Relaxed crystal structures

FeBe (P4/mmm), relaxed in PBE:
{"group": "P4/mmm", "cell": {"a": 2.597, "c": 2.728}, "sites": [["Fe", "1a", 0, 0, 0], ["Be", "1d", 0.5, 0.5, 0.5]]}
